Relaxed surfaces of HgSn2As2Ge12 (P-3m1)

Miller indices refer to the conventional cell with roughly a = 4.0 Å, c = 28.9 Å. A slab's termination, or an adsorbate's site, needn't be the most stable one. Unless it was free, the lattice is the bulk crystal's, which may come from another functional.

A (11-23) slab (12 As, 72 Ge, 6 Hg and 12 Sn atoms), relaxed in r2SCAN+rVV10 with the first 40 atoms held:
102
Lattice="6.9567 0 0 3.4783 29.7695 0 0 0 25.6084" pbc="T T F"
As 6.957 1.876 10.578
Ge 3.478 11.856 10.589
Ge 6.957 21.838 10.602
Ge 6.957 4.274 11.073
Ge 3.478 14.256 11.086
As 6.957 24.236 11.097
Ge 4.638 5.058 11.235
Ge 8.116 15.05 11.25
Sn 4.638 25.599 11.379
Ge 4.638 7.46 11.732
Ge 8.116 17.45 11.746
Hg 6.957 27.737 11.821
Ge 2.319 8.255 11.896
Ge 5.797 18.246 11.91
Sn 5.797 0.106 12.263
Ge 2.319 10.656 12.392
Ge 5.797 20.648 12.406
As 3.478 1.47 12.545
Ge 6.957 11.449 12.556
Ge 3.478 21.432 12.568
Ge 3.478 3.867 13.04
Ge 6.957 13.85 13.052
As 3.478 23.829 13.064
Ge 1.159 4.651 13.202
Ge 4.638 14.643 13.216
Sn 8.116 25.193 13.346
Ge 1.159 7.053 13.698
Ge 4.638 17.044 13.712
Hg 3.478 27.331 13.788
Ge 5.797 7.849 13.863
Ge 2.319 17.839 13.877
Sn 5.797 29.469 14.229
Ge 5.797 10.249 14.359
Ge 9.276 20.241 14.373
As 6.957 1.063 14.511
Ge 3.478 11.043 14.523
Ge 6.957 21.025 14.535
Ge 6.957 3.461 15.007
Ge 3.478 13.443 15.019
As 6.957 23.423 15.031
Ge 6.805 4.62 7.165
Ge 3.309 14.207 7.242
As 6.856 23.617 7.17
Sn 4.966 25.611 7.216
Ge 4.93 8.554 7.543
Ge 8.472 18.321 7.543
Ge 4.991 6.079 7.887
Ge 8.505 15.806 7.924
Sn 5.948 1.939 8.056
As 3.307 2.422 8.192
Ge 2.74 9.447 8.336
Ge 6.286 19.235 8.34
Ge 3.253 22.155 8.293
Ge 2.293 11.918 8.382
Ge 6.788 12.213 8.447
Ge 5.739 21.739 8.47
Hg 9.103 28.649 8.748
Sn 7.937 25.428 8.9
Ge 3.401 4.675 9.115
Hg 5.491 27.846 9.089
Ge 1.054 5.515 9.172
Ge 6.81 14.558 9.154
Ge 4.491 15.432 9.182
As 3.503 24.478 9.161
Ge 1.178 7.974 9.703
Ge 4.625 17.906 9.703
Ge 5.776 8.707 9.919
Ge 2.269 18.723 9.939
Sn 2.442 0.857 10.126
Ge 5.814 11.114 10.405
Ge 9.322 21.146 10.391
Ge 4.591 4.153 15.218
Ge 8.1 14.185 15.203
Sn 4.515 24.441 15.482
Ge 4.688 6.576 15.67
Ge 8.137 16.592 15.69
Ge 2.332 7.393 15.905
Ge 5.779 17.325 15.905
As 3.453 0.821 16.448
Ge 2.466 9.867 16.426
Ge 5.902 19.784 16.437
Ge 7.103 10.741 16.455
Ge 3.556 20.624 16.494
Hg 4.944 27.223 16.519
Sn 9.455 29.64 16.709
Hg 8.289 26.419 16.86
Ge 1.218 3.56 17.139
Ge 7.125 13.086 17.162
Ge 4.663 13.38 17.227
Ge 3.704 3.144 17.315
Ge 7.628 6.064 17.269
Ge 4.217 15.852 17.272
As 3.649 22.877 17.416
Sn 7.965 23.36 17.553
Ge 5.408 9.493 17.685
Ge 8.922 19.22 17.721
Ge 5.441 6.978 18.065
Ge 2.027 16.745 18.066
As 7.057 1.682 18.439
Ge 3.648 11.092 18.367
Ge 7.109 20.679 18.443
Sn 5.469 29.458 18.392

A (20-23) slab (12 As, 72 Ge, 6 Hg and 12 Sn atoms), relaxed in r2SCAN+rVV10 with the first 40 atoms held:
102
Lattice="4.0164 0 0 2.0082 59.2335 0 0 0 24.1413" pbc="T T F"
As 4.016 2.294 10.133
Ge 4.016 41.84 10.143
Ge 2.008 22.155 10.153
Ge 4.016 4.704 10.564
As 2.008 24.565 10.585
Ge 4.016 44.253 10.575
Ge 4.016 18.748 10.722
Ge 2.008 38.425 10.709
Sn 2.008 0.719 11.029
Ge 2.008 40.838 11.141
Ge 4.016 21.163 11.154
Hg 2.008 28.085 11.215
Ge 2.008 15.331 11.288
Ge 4.016 35.007 11.276
Sn 2.008 55.45 11.401
Ge 2.008 17.745 11.72
Ge 4.016 37.421 11.708
As 2.008 31.605 11.845
Ge 4.016 11.917 11.855
Ge 4.016 51.465 11.865
Ge 4.016 14.33 12.287
Ge 2.008 34.015 12.276
As 4.016 53.875 12.297
Ge 2.008 8.502 12.421
Ge 2.008 48.059 12.434
Sn 4.016 30.03 12.741
Ge 2.008 10.915 12.853
Ge 2.008 50.473 12.866
Hg 4.016 57.395 12.927
Ge 4.016 5.084 12.988
Ge 4.016 44.642 13
Sn 2.008 25.527 13.113
Ge 4.016 7.498 13.42
Ge 4.016 47.055 13.432
As 2.008 1.681 13.557
Ge 4.016 21.542 13.577
Ge 2.008 41.227 13.567
Ge 2.008 4.091 13.988
As 4.016 23.952 14.009
Ge 2.008 43.64 13.999
As 4.016 23.438 7.036
Ge 2.008 43.768 7.067
Sn 4.016 2.131 7.409
Ge 4.016 15.966 7.503
Ge 2.008 36.013 7.5
Ge 2.008 19.662 7.599
Ge 4.016 42.334 7.621
Ge 2.008 3.966 7.736
Ge 2.008 22.126 7.725
Sn 4.016 55.887 7.727
As 4.016 32.779 7.936
Ge 4.016 39.931 7.905
Ge 2.008 52.032 8.144
Ge 4.016 18.4 8.229
Ge 2.008 38.458 8.242
Ge 4.016 8.997 8.639
Ge 2.008 15.211 8.784
Ge 4.016 35.122 8.767
Ge 2.008 12.76 8.919
As 2.008 54.442 8.857
Sn 4.016 25.489 8.992
Sn 2.008 31.507 9.125
Hg 4.016 29.093 9.174
Hg 2.008 57.952 9.218
Ge 4.016 48.744 9.349
Ge 4.016 11.415 9.383
Ge 2.008 44.99 9.36
Ge 4.016 51.177 9.378
Ge 2.008 5.69 9.541
Ge 2.008 8.2 9.886
Ge 2.008 47.465 9.897
Ge 4.016 38.015 14.245
Ge 2.008 18.046 14.255
Ge 2.008 20.557 14.6
Ge 4.016 14.832 14.758
Ge 2.008 34.303 14.764
Ge 2.008 36.736 14.793
Ge 4.016 40.489 14.781
Hg 4.016 27.528 14.923
Sn 4.016 53.973 15.017
Hg 2.008 56.387 14.968
Sn 4.016 0.757 15.15
Ge 2.008 13.487 15.222
As 4.016 31.038 15.284
Ge 2.008 11.035 15.358
Ge 2.008 50.358 15.374
Ge 4.016 17.25 15.502
Ge 4.016 7.846 15.912
Ge 4.016 47.022 15.9
Ge 4.016 33.448 15.997
Ge 2.008 45.549 16.236
As 2.008 52.701 16.205
Ge 2.008 4.12 16.416
Ge 2.008 22.28 16.406
Sn 2.008 29.593 16.414
Ge 2.008 6.584 16.543
Ge 2.008 43.146 16.52
Ge 4.016 10.28 16.639
Ge 4.016 49.466 16.641
Sn 4.016 24.116 16.732
As 4.016 2.809 17.106
Ge 4.016 41.712 17.074

A (10-14) slab (12 As, 72 Ge, 6 Hg and 12 Sn atoms), relaxed in r2SCAN+rVV10:
102
Lattice="4.0164 0 0 0 32.3034 0 0 0 33.174" pbc="T T F"
As 0 3.072 6.983
Ge 0 10.03 7.476
Sn 2.008 1.538 7.875
Ge 2.008 6.542 8.079
Ge 0 17.106 8.061
Ge 0 5.156 8.296
Ge 2.008 8.956 8.542
Hg 2.008 30.771 8.604
Ge 0 24.232 8.657
Ge 2.008 13.594 8.763
Ge 0 12.166 8.883
Ge 2.008 16.014 9.087
Ge 2.008 20.646 9.387
Ge 0 19.223 9.481
Ge 2.008 23.071 9.597
As 0 26.41 9.99
Sn 2.008 28.243 10.213
As 2.008 1.7 10.537
Ge 0 5.073 10.79
Sn 0 -0.002 10.993
Ge 2.008 8.496 10.994
Ge 0 11.949 11.365
Ge 2.008 15.366 11.54
Ge 2.008 3.894 11.562
Ge 0 7.318 11.756
Ge 0 18.84 11.924
Ge 2.008 22.202 11.981
Ge 2.008 10.72 12.056
Ge 0 14.19 12.326
Hg 0 29.276 12.327
Ge 2.008 17.604 12.601
Sn 0 26.223 12.721
Ge 0 21.095 12.863
As 2.008 24.478 13.113
As 0 0.256 13.681
Ge 2.008 3.651 13.989
Sn 2.008 30.816 14.133
Ge 0 7.087 14.207
Ge 2.008 10.515 14.504
Ge 0 2.458 14.721
Ge 0 13.969 14.768
Ge 2.008 5.89 14.952
Ge 2.008 17.402 15.052
Hg 2.008 27.832 15.094
Ge 0 9.311 15.236
Ge 0 20.89 15.309
Ge 2.008 12.756 15.495
Ge 0 16.194 15.788
Sn 2.008 24.827 15.816
Ge 2.008 19.663 16.021
As 0 23.107 16.356
As 2.008 31.013 16.818
Ge 0 2.153 17.153
Ge 2.008 5.622 17.386
Sn 0 29.292 17.358
Ge 0 9.06 17.679
Ge 2.008 0.926 17.865
Ge 2.008 12.506 17.938
Ge 0 4.415 18.122
Hg 0 26.288 18.08
Ge 0 15.926 18.222
Ge 2.008 7.847 18.406
Ge 2.008 19.359 18.453
Ge 0 11.301 18.67
Ge 2.008 14.729 18.967
Sn 0 23.304 19.041
Ge 0 18.165 19.185
As 2.008 21.561 19.493
As 0 29.642 20.061
Ge 2.008 0.721 20.311
Sn 2.008 27.897 20.452
Ge 0 4.212 20.572
Ge 2.008 7.626 20.848
Hg 2.008 24.844 20.847
Ge 0 11.097 21.118
Ge 0 31.917 21.193
Ge 2.008 2.977 21.25
Ge 2.008 14.499 21.418
Ge 0 6.451 21.634
Ge 0 17.923 21.612
Ge 2.008 9.867 21.809
Ge 0 13.321 22.18
Sn 2.008 21.819 22.181
Ge 2.008 16.743 22.384
As 0 20.116 22.637
Sn 0 25.877 22.961
As 2.008 27.71 23.184
Ge 0 31.048 23.577
Ge 2.008 2.593 23.693
Ge 0 1.17 23.787
Ge 0 5.802 24.087
Ge 2.008 9.65 24.291
Ge 0 8.222 24.411
Ge 2.008 29.888 24.517
Ge 0 12.86 24.632
Hg 0 23.349 24.57
Ge 2.008 16.66 24.878
Ge 2.008 4.711 25.113
Ge 0 15.275 25.095
Sn 0 20.279 25.299
Ge 2.008 11.786 25.698
As 2.008 18.744 26.191

A (10-12) slab (8 As, 48 Ge, 4 Hg and 8 Sn atoms), relaxed in r2SCAN+rVV10 with the first 24 atoms held:
68
Lattice="4.0164 0 0 0 29.972 0 0 0 27.7271" pbc="T T F"
As 2.008 2.671 11.353
Ge 0 8.486 11.549
Ge 2.008 5.052 11.922
Sn 0 1.047 12.158
Sn 2.008 26.503 12.272
Ge 0 22.498 12.508
Ge 2.008 19.064 12.881
As 0 24.879 13.077
Ge 0 15.621 13.251
Ge 2.008 21.45 13.45
Ge 2.008 12.179 13.622
Ge 0 18.005 13.82
Hg 0 28.357 13.907
Ge 0 8.737 13.993
Ge 2.008 14.564 14.191
Ge 2.008 5.293 14.363
Ge 0 11.122 14.562
As 0 1.863 14.737
Ge 2.008 7.678 14.932
Ge 0 4.245 15.305
Sn 2.008 0.24 15.541
Sn 0 25.695 15.655
Ge 2.008 21.691 15.892
Ge 0 18.257 16.264
Ge 2.008 7.273 7.25
Ge 2.008 15.064 7.315
As 0 3.914 7.567
Ge 0 13.597 7.772
Ge 0 11.169 7.931
Ge 2.008 9.681 8.197
Sn 0 26.955 8.242
Ge 0 6.224 8.451
Sn 2.008 2.488 8.622
Hg 0 29.967 8.596
Ge 2.008 23.337 8.768
As 2.008 25.76 9.629
Ge 2.008 16.156 9.68
Ge 0 19.989 9.902
Ge 0 22.439 10.01
Ge 0 12.892 10.25
Ge 2.008 18.643 10.327
Hg 2.008 28.997 10.631
Ge 2.008 9.573 10.662
Ge 0 15.321 10.839
Ge 0 6.112 10.919
Ge 2.008 11.922 11.236
As 2.008 24.058 16.461
Ge 2.008 14.827 16.578
Ge 0 20.634 16.878
Ge 0 11.436 16.972
Ge 2.008 17.176 17.152
Ge 2.008 8.126 17.486
Ge 0 13.862 17.568
Ge 0 4.346 17.789
Ge 0 6.791 17.906
As 2.008 1.029 18.124
Ge 2.008 10.604 18.13
Hg 2.008 27.147 18.57
Ge 2.008 3.409 18.971
Sn 2.008 24.226 19.158
Sn 0 29.502 19.206
Ge 0 20.556 19.349
Ge 2.008 17.057 19.618
Ge 0 15.574 19.888
Ge 0 13.146 20.044
As 0 22.862 20.256
Ge 2.008 11.68 20.498
Ge 2.008 19.484 20.49

A (11-22) slab (12 As, 72 Ge, 6 Hg and 12 Sn atoms), relaxed in r2SCAN+rVV10 with the first 38 atoms held:
102
Lattice="6.9567 0 0 0 29.4289 0 0 0 26.0899" pbc="T T F"
Ge 3.478 5.145 10.883
Ge 1.159 5.939 10.992
Ge 2.319 21.572 11.119
Ge 0 22.365 11.228
Ge 1.159 8.368 11.327
Ge 5.797 9.173 11.438
As 0 24.79 11.562
Ge 5.797 11.601 11.772
Sn 4.638 26.17 11.752
Ge 3.478 12.404 11.883
Hg 0 28.333 12.05
Ge 3.478 14.832 12.218
Sn 2.319 1.067 12.348
Ge 1.159 15.635 12.328
As 0 2.446 12.538
Ge 1.159 18.064 12.663
Ge 5.797 18.868 12.774
Ge 0 4.871 12.872
Ge 4.638 5.664 12.982
Ge 5.797 21.298 13.108
Ge 3.478 22.091 13.218
Ge 4.638 8.094 13.316
Ge 2.319 8.899 13.427
As 3.478 24.516 13.552
Sn 1.159 25.896 13.742
Ge 2.319 11.327 13.762
Ge 0 12.13 13.872
Hg 3.478 28.059 14.04
Ge 0 14.558 14.207
Sn 5.797 0.792 14.338
Ge 4.638 15.361 14.318
As 3.478 2.172 14.528
Ge 4.638 17.789 14.652
Ge 2.319 18.594 14.763
Ge 3.478 4.597 14.862
Ge 1.159 5.39 14.971
Ge 2.319 21.024 15.098
Ge 0 21.817 15.207
Ge 2.224 21.198 7.172
As 0.277 25.116 7.18
Sn 4.7 26.243 7.446
Ge 0.925 7.91 7.535
Ge 6.09 12.061 7.518
Ge 0.419 22.794 7.74
Ge 1.075 16.298 7.924
Sn 2.472 2.279 8.09
As 0.005 3.409 8.097
Ge 6.178 9.592 8.104
Ge 3.853 12.843 8.371
Ge 1.38 18.906 8.457
Ge 3.173 15.159 8.648
Ge 4.42 6.034 8.763
Ge 6.904 5.793 8.877
Ge 6.081 19.476 9.144
Ge 5.661 21.834 9.141
Ge 3.301 22.518 9.119
Hg 1.8 29.076 9.137
Hg 5.357 28.5 9.182
Ge 2.17 9.272 9.327
Ge 4.485 8.42 9.404
As 3.544 24.948 9.536
Sn 1.149 26.127 9.492
Ge 2.221 11.716 9.794
Ge 6.9 12.715 9.837
Sn 5.977 1.882 10.051
Ge 0.172 15.178 10.104
Ge 4.744 15.92 10.35
As 3.477 2.733 10.569
Ge 4.59 18.342 10.663
Ge 2.253 19.168 10.774
Ge 1.225 7.794 15.316
Ge 5.845 8.62 15.427
As 0.002 24.229 15.521
Ge 5.691 11.042 15.74
Ge 3.307 11.785 15.986
Sn 4.458 25.081 16.039
Ge 3.535 14.247 16.252
Ge 1.258 15.246 16.296
Sn 2.329 0.835 16.598
As 6.891 2.014 16.554
Ge 5.95 18.542 16.686
Ge 1.308 17.691 16.762
Ge 4.774 5.128 16.949
Ge 4.354 7.486 16.946
Hg 5.078 27.891 16.908
Ge 0.178 4.444 16.971
Hg 1.678 27.315 16.953
Ge 3.531 21.169 17.213
Ge 6.015 20.928 17.327
Ge 0.305 11.803 17.441
Ge 2.099 8.057 17.633
Ge 6.582 14.119 17.719
Ge 4.257 17.37 17.986
As 3.473 23.553 17.993
Sn 1.006 24.683 18
Ge 2.403 10.665 18.166
Ge 3.06 4.169 18.35
Sn 5.735 0.719 18.644
Ge 4.345 14.901 18.572
Ge 2.553 19.053 18.555
As 3.202 1.846 18.909
Ge 1.254 5.764 18.918

A (11-22) slab (12 As, 72 Ge, 6 Hg and 12 Sn atoms), relaxed in r2SCAN+rVV10 with the first 42 atoms held:
102
Lattice="6.9567 0 0 0 29.4289 0 0 0 27.61" pbc="T T F"
Ge 1.159 18.612 11.433
Ge 5.797 19.416 11.544
Ge 0 5.419 11.643
Ge 4.638 6.213 11.752
Ge 5.797 21.846 11.879
Ge 3.478 22.639 11.988
Ge 4.638 8.642 12.087
Ge 2.319 9.447 12.198
As 3.478 25.064 12.322
Ge 2.319 11.875 12.532
Sn 1.159 26.444 12.512
Ge 0 12.678 12.643
Hg 3.478 28.607 12.81
Ge 0 15.106 12.978
Sn 5.797 1.341 13.108
Ge 4.638 15.909 13.088
As 3.478 2.72 13.298
Ge 4.638 18.338 13.423
Ge 2.319 19.142 13.534
Ge 3.478 5.145 13.632
Ge 1.159 5.939 13.742
Ge 2.319 21.572 13.868
Ge 0 22.365 13.978
Ge 1.159 8.368 14.076
Ge 5.797 9.173 14.187
As 0 24.79 14.312
Ge 5.797 11.601 14.522
Sn 4.638 26.17 14.502
Ge 3.478 12.404 14.632
Hg 0 28.333 14.8
Ge 3.478 14.832 14.967
Sn 2.319 1.067 15.098
Ge 1.159 15.635 15.078
As 0 2.446 15.288
Ge 1.159 18.064 15.412
Ge 5.797 18.868 15.523
Ge 0 4.871 15.622
Ge 4.638 5.664 15.731
Ge 5.797 21.298 15.858
Ge 3.478 22.091 15.967
Ge 4.638 8.094 16.066
Ge 2.319 8.899 16.177
Sn 2.932 3.719 6.725
As 0.168 3.623 6.911
Ge 4.305 6.518 7.492
Hg 2.702 0.608 7.597
Ge 4.702 9.094 7.76
Ge 6.532 5.613 8.009
Ge 2.568 12.568 8.263
Ge 2.693 10.123 8.708
Ge 4.4 16.466 8.79
Sn 5.988 2.188 8.979
Ge 0.323 13.195 9.136
As 3.595 3.353 9.318
Ge 4.794 18.927 9.309
Ge 6.552 15.47 9.431
Ge 3.493 5.748 9.677
Ge 1.129 6.473 9.728
Ge 2.587 22.371 9.654
Sn 4.451 25.914 9.916
Hg 4.953 28.812 10.048
Ge 1.076 8.909 10.077
Ge 5.652 9.602 10.07
Ge 2.74 19.927 10.104
As 0.162 25.477 10.117
Ge 0.41 23.156 10.536
Ge 5.716 12.017 10.564
Ge 3.423 12.957 10.618
Ge 3.605 15.395 10.92
Sn 2.385 1.669 11.049
Ge 1.24 16.191 11.094
As 0.05 2.991 11.306
As 3.428 24.519 16.304
Ge 2.239 11.319 16.516
Sn 1.093 25.842 16.561
Ge 6.83 12.115 16.69
Ge 0.055 14.554 16.992
Ge 4.719 15.494 17.046
Ge 3.068 4.354 17.074
As 3.316 2.033 17.493
Ge 0.738 7.583 17.506
Ge 4.783 17.908 17.54
Ge 2.403 18.601 17.533
Hg 5.482 28.127 17.562
Sn 5.984 1.596 17.695
Ge 2.349 21.037 17.882
Ge 6.942 21.763 17.933
Ge 0.891 5.139 17.956
Ge 3.883 12.04 18.179
Ge 5.641 8.583 18.301
As 6.84 24.157 18.292
Ge 3.155 14.315 18.474
Sn 4.447 25.322 18.631
Ge 6.035 11.044 18.82
Ge 0.785 17.388 18.902
Ge 0.91 14.942 19.347
Ge 3.903 21.898 19.601
Ge 5.733 18.417 19.85
Hg 0.776 26.902 20.013
Ge 6.13 20.993 20.118
As 3.31 23.887 20.699
Sn 0.547 23.791 20.885

A (10-13) slab (8 As, 48 Ge, 4 Hg and 8 Sn atoms), relaxed in r2SCAN+rVV10 with the first 26 atoms held:
68
Lattice="4.0164 0 0 2.0082 30.9648 0 0 0 26.1745" pbc="T T F"
Sn 4.016 24.611 10.657
Sn 2.008 29.113 11.037
Ge 2.008 2.155 11.24
Ge 4.016 5.609 11.245
Ge 2.008 9.072 11.253
Ge 4.016 12.534 11.26
Ge 2.008 15.995 11.268
Ge 4.016 19.46 11.277
As 2.008 22.91 11.28
Hg 2.008 26.276 12.485
Ge 2.008 2.127 13.693
Ge 4.016 5.592 13.702
Ge 2.008 9.054 13.709
Ge 4.016 12.515 13.717
Ge 2.008 15.978 13.725
Ge 4.016 19.432 13.73
As 2.008 29.643 13.69
Sn 2.008 23.439 13.932
Sn 4.016 27.941 14.312
Ge 4.016 0.983 14.515
Ge 2.008 4.437 14.52
Ge 4.016 7.9 14.528
Ge 2.008 11.362 14.535
Ge 4.016 14.823 14.543
Ge 2.008 18.288 14.551
As 4.016 21.737 14.555
As 4.016 1.222 6.731
Ge 4.016 8.018 6.734
Ge 4.016 14.942 6.759
Ge 4.016 21.968 6.899
Sn 2.008 25.785 7.088
Ge 2.008 4.682 7.656
Ge 2.008 11.603 7.73
Sn 4.016 30.726 7.708
Ge 2.008 18.528 7.759
Ge 2.008 7.095 7.899
Ge 4.016 10.22 7.945
Ge 2.008 14.018 7.923
Ge 4.016 3.324 7.951
Ge 4.016 17.149 7.955
Ge 2.008 20.939 7.963
As 4.016 24.2 8.019
Hg 4.016 27.81 8.292
Ge 4.016 3.301 10.431
Ge 2.008 6.746 10.391
Ge 4.016 10.23 10.444
Ge 2.008 13.675 10.414
Ge 2.008 20.589 10.431
As 4.016 30.826 10.401
Ge 4.016 17.162 10.457
Ge 4.016 0.692 16.984
Ge 2.008 4.476 17.024
Ge 4.016 7.595 17.02
Ge 2.008 11.393 17.037
Ge 4.016 14.507 17.037
Ge 2.008 18.269 17.034
Hg 4.016 24.846 16.97
As 4.016 28.379 16.959
Ge 4.016 3.098 17.212
Ge 4.016 10.009 17.235
Sn 4.016 21.835 17.245
Ge 4.016 16.916 17.311
Ge 4.016 30.623 18.039
Ge 2.008 6.689 18.204
Ge 2.008 13.606 18.222
As 2.008 20.381 18.243
Sn 2.008 27.065 18.222
Hg 2.008 23.673 19.376

A (10-11) slab (12 As, 72 Ge, 6 Hg and 12 Sn atoms), relaxed in r2SCAN+rVV10 with the first 38 atoms held:
102
Lattice="8.0329 0 0 2.0082 29.3603 0 0 0 24.6415" pbc="T T F"
Sn 4.016 1.618 10.422
Sn 8.033 1.618 10.422
Ge 2.008 12.845 10.594
Ge 6.025 12.845 10.594
Ge 2.008 15.279 10.884
Ge 6.025 15.279 10.884
Sn 4.016 26.506 11.056
Sn 8.033 26.506 11.056
Ge 4.016 9.469 11.359
Ge 8.033 9.469 11.359
Ge 4.016 11.903 11.649
Ge 8.033 11.903 11.649
Ge 2.008 22.555 11.752
Ge 6.025 22.555 11.752
As 2.008 24.986 12.042
As 6.025 24.986 12.042
Ge 2.008 6.09 12.123
Ge 6.025 6.09 12.123
Ge 2.008 8.525 12.414
Ge 6.025 8.525 12.414
Ge 4.016 19.187 12.518
Ge 8.033 19.187 12.518
Hg 2.008 28.536 12.466
Hg 6.025 28.536 12.466
Ge 4.016 21.622 12.809
Ge 8.033 21.622 12.809
As 4.016 2.726 12.89
As 8.033 2.726 12.89
Ge 4.016 5.157 13.18
Ge 8.033 5.157 13.18
Ge 2.008 15.809 13.283
Ge 6.025 15.809 13.283
Ge 2.008 18.243 13.573
Ge 6.025 18.243 13.573
Sn 2.008 1.206 13.876
Sn 6.025 1.206 13.876
Ge 4.016 12.433 14.048
Ge 8.033 12.433 14.048
Ge 7.583 15.734 7.441
Sn 6.07 26.818 7.375
Sn 1.883 26.855 7.415
Ge 2.061 9.894 7.541
Ge 4.098 14.123 7.477
Ge 8.164 13.426 7.825
Ge 8.025 22.959 7.9
Ge 5.942 12.419 8.145
Ge 2.316 12.374 8.176
Ge 8.066 6.361 8.312
Ge 6.106 9.956 8.425
As 3.969 25.432 8.533
As 7.992 25.374 8.627
Ge 1.965 19.515 8.659
Ge 3.911 23.044 8.817
Hg 4.035 28.867 8.816
Ge 8.248 8.832 8.925
Ge 3.927 8.918 8.921
Hg 7.992 28.888 8.952
As 2.01 2.915 9.171
As 6.03 2.967 9.207
Ge 4.044 6.453 9.207
Ge 1.8 21.932 9.326
Ge 6.11 22.078 9.306
Ge 5.932 19.637 9.542
Ge 4.017 15.956 9.628
Ge 1.891 5.358 9.707
Ge 6.204 5.388 9.707
Ge 8.035 16.217 9.831
Ge 3.823 18.492 10.006
Ge 8.114 18.683 10.078
Ge 4.006 14.836 14.259
Ge 8.045 14.86 14.274
Sn 6.033 25.541 14.671
Sn 2.019 25.571 14.675
Ge 1.868 9.188 14.845
Ge 6.148 9.166 14.946
Ge 6.023 11.698 15.219
Ge 2.016 11.623 15.291
Ge 3.874 22.019 15.265
Ge 8.238 22.028 15.253
Ge 3.994 8.083 15.379
Ge 4.176 5.639 15.629
Ge 7.846 5.758 15.605
Hg 1.974 28.3 15.582
Hg 6.068 28.276 15.562
Ge 6.058 21.051 15.811
As 4.018 24.386 15.924
As 8.051 24.385 15.923
Ge 2.19 18.626 16.03
Ge 1.96 4.704 16.126
Ge 5.927 18.632 16.075
Ge 8.069 8.168 16.197
As 6.025 2.339 16.291
As 2.007 2.337 16.359
Ge 4.751 15.384 16.504
Ge 7.447 15.202 16.629
Ge 8.056 17.552 16.563
Ge 2.025 21.082 16.709
Ge 6.061 4.729 17.055
Ge 5.914 13.31 17.318
Ge 4.073 17.62 17.414
Sn 4.062 0.991 17.53
Sn 7.988 1.008 17.552

A (10-12) slab (8 As, 48 Ge, 4 Hg and 8 Sn atoms), relaxed in r2SCAN+rVV10 with the first 26 atoms held:
68
Lattice="4.0164 0 0 0 29.972 0 0 0 27.6991" pbc="T T F"
Ge 0 14.006 11.503
Ge 2.008 19.835 11.702
Ge 2.008 10.564 11.873
Ge 0 16.391 12.072
Ge 0 7.123 12.244
Hg 0 26.743 12.158
Ge 2.008 12.949 12.442
Ge 2.008 3.678 12.614
Ge 0 9.507 12.813
As 0 0.249 12.988
Ge 2.008 6.064 13.183
Ge 0 2.63 13.556
Sn 2.008 28.597 13.792
Sn 0 24.081 13.907
Ge 2.008 20.076 14.143
Ge 0 16.642 14.516
As 2.008 22.457 14.711
Ge 2.008 13.199 14.886
Ge 0 19.028 15.085
Ge 0 9.757 15.257
Ge 2.008 15.583 15.455
Hg 2.008 25.935 15.541
Ge 2.008 6.315 15.627
Ge 0 12.142 15.826
Ge 0 2.871 15.997
Ge 2.008 8.7 16.196
Ge 2.008 21.845 7.019
Sn 0 25.885 7.227
Ge 2.008 14.834 7.727
As 2.008 24.179 7.95
Ge 0 20.945 8.207
Ge 0 18.521 8.311
Ge 2.008 7.918 8.462
Ge 2.008 17.168 8.658
Ge 0 11.615 9.04
Ge 0 14.043 8.99
Hg 2.008 27.586 9.077
As 2.008 1.164 9.191
Ge 2.008 10.256 9.388
Ge 0 4.712 9.696
Ge 0 7.141 9.736
Ge 2.008 3.403 10.142
Sn 0 29.751 10.312
Sn 2.008 24.797 10.554
Ge 0 20.821 10.699
Ge 2.008 17.458 11.138
As 0 23.202 11.357
As 2.008 29.476 16.342
Ge 0 5.248 16.561
Ge 2.008 1.885 17
Sn 0 27.881 17.145
Sn 2.008 22.927 17.387
Ge 0 19.303 17.557
Ge 2.008 15.565 17.963
Ge 2.008 17.994 18.003
Ge 0 12.45 18.311
As 0 21.542 18.508
Hg 0 25.092 18.622
Ge 2.008 8.663 18.709
Ge 2.008 11.091 18.659
Ge 0 5.538 19.041
Ge 0 14.788 19.237
Ge 2.008 4.185 19.388
Ge 2.008 1.761 19.492
As 0 28.499 19.749
Ge 0 7.873 19.972
Sn 2.008 26.793 20.472
Ge 0 0.861 20.68
